Relaxed crystal structures

ScRhO3 (R32), relaxed in r2SCAN:
{"group": "R32", "cell": {"a": 5.097, "c": 14.806}, "sites": [["Sc", "6c", 0, 0, 0.4015], ["Rh", "6c", 0, 0, 0.0955], ["O", "9d", 0.2987, 0, 0], ["O", "9e", 0.6867, 0, 0.5]]}

ScIrO3 (R-3), relaxed in r2SCAN:
{"group": "R-3", "cell": {"a": 5.393, "c": 13.45}, "sites": [["Sc", "6c", 0, 0, 0.3579], ["Ir", "6c", 0, 0, 0.1575], ["O", "18f", 0.3101, 0.0038, 0.247]]}

ScIrS3 (R-3), relaxed in r2SCAN:
{"group": "R-3", "cell": {"a": 6.312, "c": 16.147}, "sites": [["Sc", "6c", 0, 0, 0.346], ["Ir", "6c", 0, 0, 0.162], ["S", "18f", 0.3244, 0.0176, 0.2439]]}

ScRhO3 (Ibca), relaxed in r2SCAN:
{"group": "Ibca", "cell": {"a": 9.532, "b": 9.931, "c": 9.611}, "sites": [["Rh", "8b", 0.25, 0.25, 0.25], ["Rh", "8c", 0.4631, 0, 0.25], ["Sc", "8d", 0.25, 0.4639, 0], ["Sc", "8e", 0, 0.25, 0.4581], ["O", "16f", 0.3951, 0.1574, 0.3809], ["O", "16f", 0.3819, 0.3897, 0.1545], ["O", "16f", 0.1601, 0.384, 0.3827]]}

YRhO3 (R-3), relaxed in r2SCAN:
{"group": "R-3", "cell": {"a": 5.514, "c": 14.223}, "sites": [["Y", "6c", 0, 0, 0.3649], ["Rh", "6c", 0, 0, 0.1588], ["O", "18f", 0.3072, 0.0182, 0.2437]]}

ScRhO3 (P21/c), relaxed in r2SCAN:
{"group": "P2_1/n", "cell": {"a": 5.249, "b": 5.44, "c": 7.51, "beta": 89.64}, "sites": [["Rh", "4e", 0.7507, 0.0444, 0.1008], ["Sc", "4e", 0.7501, 0.4663, 0.8822], ["O", "4e", 0.6033, 0.1119, 0.8554], ["O", "4e", 0.6079, 0.3976, 0.1589], ["O", "4e", 0.056, 0.2418, 0.0073]]}

ScRhO3 (Ibca), relaxed in r2SCAN:
{"group": "Ibca", "cell": {"a": 10.07, "b": 9.752, "c": 9.283}, "sites": [["Sc", "8b", 0.25, 0.25, 0.25], ["Sc", "8c", 0.4623, 0, 0.25], ["Rh", "8d", 0.25, 0.4592, 0], ["Rh", "8e", 0, 0.25, 0.4567], ["O", "16f", 0.3876, 0.1593, 0.3899], ["O", "16f", 0.3835, 0.3908, 0.1651], ["O", "16f", 0.1512, 0.3875, 0.3994]]}

CoScO3 (Ibca), relaxed in r2SCAN:
{"group": "Ibca", "cell": {"a": 9.39, "b": 9.73, "c": 9.597}, "sites": [["Co", "8b", 0.25, 0.25, 0.25], ["Co", "8c", 0.4699, 0, 0.25], ["Sc", "8d", 0.25, 0.4703, 0], ["Sc", "8e", 0, 0.25, 0.4614], ["O", "16f", 0.4045, 0.1368, 0.3783], ["O", "16f", 0.3838, 0.3934, 0.1574], ["O", "16f", 0.1712, 0.367, 0.3837]]}

ScRhO3 (Ibca), relaxed in HSEsol:
{"group": "Ibca", "cell": {"a": 9.41, "b": 9.81, "c": 9.527}, "sites": [["Rh", "8b", 0.25, 0.25, 0.25], ["Rh", "8c", 0.4622, 0, 0.25], ["Sc", "8d", 0.25, 0.4633, 0], ["Sc", "8e", 0, 0.25, 0.458], ["O", "16f", 0.3952, 0.1575, 0.3802], ["O", "16f", 0.3822, 0.3892, 0.1552], ["O", "16f", 0.1606, 0.3847, 0.3812]]}
